Relaxed surfaces of B2SbFe8 (P422)

Miller indices refer to the conventional cell with roughly a = 5.7 Å, c = 4.2 Å. A slab's termination, or an adsorbate's site, needn't be the most stable one. Unless it was free, the lattice is the bulk crystal's, which may come from another functional.

A (101) slab (8 B, 32 Fe and 4 Sb atoms, net moment 83.5 μB), relaxed in r2SCAN with the first 18 atoms held:
44
Lattice="5.5803 0 0 0 6.9821 0 0 0 26.855" pbc="T T F"
Sb 2.79 0.292 10.899
B 0 3.783 10.899
Fe 0.699 1.772 11.119
Fe 3.841 4.963 11.305
Fe 1.74 3.845 12.145
Fe 4.881 0.093 12.382
B 0 5.044 12.576
Fe 4.881 3.014 12.77
Fe 1.74 6.243 13.007
Fe 3.841 5.126 13.848
Fe 0.699 1.335 14.033
Sb 2.79 2.814 14.253
B 0 6.305 14.253
Fe 0.699 4.294 14.473
Fe 3.841 0.503 14.658
Fe 1.74 6.367 15.499
Fe 4.881 2.615 15.736
B 0 0.584 15.93
Sb 2.776 4.567 6.916
Fe 0.691 3.113 7.448
Fe 3.742 6.845 7.681
B 5.504 1.173 7.787
Fe 3.784 2.354 7.985
Fe 0.813 6.124 8.087
Fe 1.741 1.328 8.799
Fe 4.722 4.518 8.939
B 5.523 2.502 9.29
Fe 1.747 3.765 9.517
Fe 4.911 0.448 9.586
Fe 3.803 2.617 10.548
Fe 0.725 5.745 10.672
Fe 4.757 5.574 16.193
Fe 1.78 1.766 16.295
Fe 0.906 4.053 16.988
Fe 3.872 0.708 17.314
B 0.096 2.055 17.539
Fe 3.851 3.341 17.802
Fe 0.869 6.917 17.852
Fe 1.859 2.199 18.74
Fe 4.775 5.384 18.712
B 0.154 3.442 18.825
Fe 1.907 4.73 18.977
Fe 4.843 1.556 19.333
Sb 2.834 6.979 19.872

A (100) slab (8 B, 32 Fe and 4 Sb atoms, net moment 84.3 μB), relaxed in r2SCAN:
44
Lattice="6.9821 0 0 1.9378 6.7078 0 0 0 25.4405" pbc="T T F"
Sb 6.69 5.031 6.922
Fe 5.724 0.363 8.213
Fe 5.718 2.991 8.213
Fe 3.227 3.723 8.216
Fe 3.171 6.339 8.216
Fe 3.651 1.442 9.168
Fe 0.809 1.912 9.168
Fe 8.149 4.804 9.199
Fe 5.23 5.257 9.199
B 6.956 0.04 9.915
B 5.721 1.677 9.877
B 4.486 3.314 9.915
B 3.199 5.031 9.923
Fe 2.023 0.195 10.617
Fe 2.437 3.159 10.617
Fe 6.502 3.546 10.651
Fe 6.878 6.515 10.651
Fe 6.892 1.273 11.654
Fe 4.55 2.081 11.654
Fe 4.38 4.62 11.654
Fe 2.018 5.442 11.654
Sb 2.23 1.677 12.702
Sb 6.69 5.031 12.739
Fe 5.784 0.44 13.787
Fe 5.658 2.914 13.787
Fe 3.266 3.782 13.787
Fe 3.132 6.279 13.787
Fe 3.708 1.446 14.789
Fe 0.752 1.908 14.789
Fe 8.171 4.819 14.824
Fe 5.209 5.243 14.824
B 6.951 0.036 15.526
B 4.491 3.318 15.526
B 3.199 5.031 15.518
B 5.721 1.677 15.563
Fe 2.042 0.212 16.241
Fe 2.417 3.142 16.241
Fe 6.522 3.6 16.273
Fe 6.858 6.461 16.273
Fe 6.983 1.309 17.227
Fe 4.459 2.045 17.227
Fe 4.448 4.641 17.225
Fe 1.95 5.421 17.225
Sb 2.23 1.677 18.518

A (211) slab (10 B, 40 Fe and 5 Sb atoms, net moment 105.1 μB), relaxed in r2SCAN with the first 20 atoms held:
55
Lattice="6.9821 0 0 1.9378 8.7254 0 0 0 24.9939" pbc="T T F"
Fe 5.648 3.155 10.741
Fe 6.889 0.991 10.76
Fe 7.597 4.947 10.879
Fe 3.957 8.223 10.871
Fe 3.968 1.29 11.008
Fe 2.688 3.493 11.022
B 0.677 2.877 11.419
Fe 5.199 5.61 11.43
Sb 1.646 7.24 11.419
Fe 1.856 1.453 12.497
B 6.398 4.166 12.492
Fe 4.367 3.57 12.905
Fe 3.125 5.733 12.886
Fe 6.479 2.076 13.016
Fe 5.075 7.526 13.023
Fe 1.446 3.868 13.153
Fe 7.148 6.072 13.167
Sb 4.168 1.093 13.564
B 5.137 5.455 13.564
Fe 2.676 8.188 13.575
Fe 3.4 0.606 7.304
Sb 4.869 4.296 8.351
B 6.464 7.918 8.361
Fe 1.283 0.655 8.621
Fe 4.484 7.078 8.727
Fe 5.358 1.073 8.845
Fe 6.824 5.884 8.846
Fe 8.554 7.64 8.816
Fe 3.169 2.439 8.861
Fe 0.71 3.101 9.249
B 3.302 0.301 9.298
Fe 2.651 5.45 9.547
B 1.886 1.653 10.377
Fe 6.351 7.66 10.468
B 3.886 6.715 14.615
Fe 6.431 4.094 14.716
Fe 1.805 6.075 14.997
Fe 7.636 8.388 15.049
Fe 0.615 1.436 15.136
Fe 3.889 4.612 15.13
Fe 4.628 8.659 15.26
Fe 5.929 6.486 15.394
Fe 5.222 2.143 15.494
B 2.676 7.952 15.609
Fe 3.069 2.291 16.66
Fe 3.826 6.69 16.766
Fe 7.051 2.955 16.974
Fe 4.258 0.17 17.092
B 6.255 0.921 17.092
Fe 8.309 7.43 17.148
Fe 1.358 0.459 17.273
Fe 4.883 4.167 17.259
Sb 2.177 4.708 17.384
B 5.069 2.127 17.495
Sb 6.048 6.38 18.156

A (110) slab (6 B, 24 Fe and 3 Sb atoms, net moment 63 μB), relaxed in r2SCAN with the first 13 atoms held:
33
Lattice="4.1964 0 0 0 7.8917 0 0 0 26.1175" pbc="T T F"
Fe 3.131 3.21 11.086
Fe 1.065 4.681 11.086
Fe 3.131 0.736 11.583
Fe 1.065 7.156 11.583
Fe 1.065 1.725 12.571
Fe 3.131 6.167 12.571
B 0 0 13.307
B 2.098 0 13.307
Sb 0 3.946 13.307
Fe 3.131 1.725 14.043
Fe 1.065 6.167 14.043
Fe 1.065 0.736 15.032
Fe 3.131 7.156 15.032
Fe 3.144 4.489 7.679
Sb 3.138 7.25 7.742
Fe 1.045 2.995 7.824
Fe 1.045 5.566 8.624
Fe 3.14 1.922 8.855
Fe 1.037 0.077 9.318
B 2.197 3.903 9.404
B 4.092 3.897 9.405
Fe 3.153 5.813 10.121
Fe 1.044 2.243 10.228
Fe 1.134 3.252 15.428
Fe 3.184 4.661 15.55
Fe 3.208 2.24 16.313
Fe 1.104 5.722 16.483
B 0.243 3.889 17.305
B 1.979 3.885 17.306
Fe 1.111 1.972 17.646
Fe 3.205 5.461 17.786
Sb 3.246 0.154 17.874
Fe 3.212 2.843 18.648

A (210) slab (10 B, 40 Fe and 5 Sb atoms, net moment 104 μB), relaxed in r2SCAN with the first 17 atoms held:
55
Lattice="4.1964 0 0 0 12.4778 0 0 0 26.7578" pbc="T T F"
Fe 1.065 7.639 11.504
Fe 1.065 4.364 11.979
B 0 2.496 12.131
B 2.098 2.496 12.131
Fe 1.065 0.627 12.284
Fe 1.065 9.83 12.758
Fe 3.131 11.226 13.223
Fe 3.131 3.899 13.374
Sb 0 6.239 13.379
Fe 3.131 8.579 13.383
Fe 3.131 1.252 13.535
Fe 1.065 2.648 14
Fe 1.065 11.851 14.474
B 0 9.982 14.627
B 2.098 9.982 14.627
Fe 1.065 8.114 14.779
Fe 1.065 4.839 15.254
Sb 1.079 3.969 7.756
Fe 0.996 6.967 7.88
Fe 0.328 11.022 7.9
Fe 3.094 8.577 8.172
B 3.273 0.364 8.507
Fe 3.122 5.68 8.546
Fe 3.228 2.402 8.656
Fe 1.169 0.758 8.757
Fe 2.476 11.041 9.094
Fe 0.974 9.07 9.36
B 2.185 7.329 9.622
B 4.037 7.301 9.649
Fe 1.024 5.513 9.947
Fe 1.071 2.555 10.261
Fe 3.161 3.793 10.703
Sb 0.33 11.239 10.691
Fe 3.147 1.097 10.803
Fe 3.112 8.875 10.841
Fe 3.081 6.243 11.162
Fe 3.081 6.235 15.596
Fe 3.112 3.603 15.917
Fe 3.147 11.382 15.956
Sb 0.333 1.238 16.068
Fe 3.161 8.685 16.055
Fe 1.071 9.925 16.498
Fe 1.024 6.965 16.811
B 2.186 5.149 17.135
B 4.037 5.177 17.109
Fe 0.974 3.407 17.398
Fe 2.479 1.435 17.665
Fe 1.172 11.72 18.005
Fe 3.231 10.074 18.102
Fe 3.123 6.797 18.212
B 3.276 12.113 18.253
Fe 3.095 3.901 18.585
Fe 0.331 1.457 18.858
Fe 0.997 5.509 18.878
Sb 1.082 8.509 19.002

A (100) slab (4 B, 16 Fe and 2 Sb atoms, net moment 41.8 μB), relaxed in r2SCAN with the first 9 atoms held:
22
Lattice="4.1964 0 0 0 5.5803 0 0 0 24.39" pbc="T T F"
B 0 0 9.93
B 2.098 0 9.93
Fe 1.065 1.74 10.629
Fe 3.131 3.841 10.629
Fe 3.131 0.699 11.67
Fe 1.065 4.881 11.67
Sb 0 2.79 12.72
Fe 1.065 0.699 13.771
Fe 3.131 4.881 13.771
Sb 0 2.79 6.916
Fe 1.044 0.785 8.225
Fe 3.152 4.795 8.225
Fe 3.138 1.778 9.195
Fe 1.059 3.802 9.195
Fe 3.13 1.739 14.812
Fe 1.067 3.842 14.812
B 0 0 15.515
B 2.098 0 15.52
Fe 1.042 1.767 16.236
Fe 3.155 3.814 16.236
Fe 3.15 0.743 17.208
Fe 1.047 4.837 17.208

A (211) slab (10 B, 40 Fe and 5 Sb atoms, net moment 105.1 μB), relaxed in r2SCAN with the first 16 atoms held:
55
Lattice="6.9821 0 0 1.9378 8.7254 0 0 0 23.943" pbc="T T F"
B 3.199 3.867 10.357
Fe 7.721 6.601 10.368
Sb 4.168 8.23 10.357
Fe 4.379 2.443 11.436
B 1.938 5.157 11.43
Fe 6.889 4.56 11.843
Fe 5.648 6.724 11.824
Fe 2.019 3.067 11.954
Fe 7.597 8.516 11.962
Fe 3.968 4.859 12.092
Fe 2.688 7.062 12.105
Fe 3.261 0.453 12.513
Sb 6.69 2.083 12.502
B 7.659 6.446 12.502
Fe 1.856 5.022 13.58
B 6.398 7.735 13.575
Sb 7.534 5.355 7.305
B 0.29 0.215 7.374
Fe 3.97 1.736 7.599
Fe 7.165 8.103 7.653
Fe 2.341 0.01 7.793
B 6.039 1.344 7.787
Fe 1.018 2.151 7.785
Fe 2.577 6.916 7.828
Fe 5.805 3.485 7.933
Fe 3.259 4.204 8.208
Fe 5.258 6.482 8.494
B 4.362 2.776 9.365
Fe 8.881 8.692 9.425
Fe 4.579 0.548 9.699
Fe 2.413 2.007 9.718
Fe 1.152 4.184 9.667
Fe 6.46 2.304 9.919
Fe 3.18 5.93 9.919
Fe 5.28 4.571 10.039
Fe 1.185 0.585 14.032
Fe 4.373 7.03 14.012
Fe 6.493 5.648 14.126
Fe 2.941 2.256 14.194
Fe 5.229 0.947 14.252
Fe 8.466 7.454 14.275
Sb 4.235 4.421 14.544
B 3.316 0.129 14.578
Fe 7.535 3.039 14.658
Fe 6.476 7.6 15.805
Fe 3.875 8.358 16.082
Fe 6.661 0.9 16.235
Fe 5.529 3.089 16.18
Fe 2.394 3.658 16.227
Fe 3.776 1.335 16.321
B 1.651 1.702 16.276
Fe 7.205 4.942 16.367
Fe 4.738 6.045 16.484
B 7.477 2.863 16.753
Sb 1.949 6.832 16.925

A (111) slab (8 B, 32 Fe and 4 Sb atoms, net moment 83.4 μB), relaxed in r2SCAN with the first 17 atoms held:
44
Lattice="6.9821 0 0 2.5221 6.5106 0 0 0 25.4015" pbc="T T F"
Fe 5.21 2.677 10.735
Fe 6.889 0.828 11.097
Fe 3.968 0.628 11.43
B 1.938 1.327 11.624
Sb 6.69 4.583 11.624
Fe 4.379 5.692 11.817
Fe 3.137 3.041 12.15
Fe 9.001 5.274 12.512
Fe 7.721 2.596 12.889
B 0.677 0.464 13.061
Fe 5.648 1.176 13.233
Fe 2.688 0.95 13.61
Fe 6.889 5.611 13.972
Fe 3.968 5.411 14.305
Sb 4.168 2.855 14.498
B 8.92 6.11 14.498
Fe 1.856 3.964 14.692
Fe 5.588 6.203 7.492
B 5.76 4.063 7.586
Fe 3.75 4.603 7.614
Sb 6.808 0.18 7.78
Fe 2.512 2.493 8.222
Fe 7.779 4.58 8.309
B 4.61 3.01 8.507
Fe 6.614 2.539 8.674
Fe 4.491 0.944 9.01
Fe 5.588 4.848 9.442
Fe 1.928 0.537 9.589
Fe 3.224 4.359 9.961
B 3.184 2.156 10.231
Fe 1.222 2.931 10.406
Fe 0.736 1.297 15.201
Fe 6.445 3.508 15.233
Fe 5.083 0.755 15.622
B 7.476 5.155 15.96
Fe 5.415 6.01 16.156
Fe 2.488 5.723 16.494
Fe 3.186 1.891 16.689
Fe 4.189 4.061 16.95
Fe 8.288 3.5 17.082
B 6.337 4.379 17.167
Fe 5.931 2.238 17.254
Fe 7.348 6.255 17.753
Sb 1.186 0.898 18.008
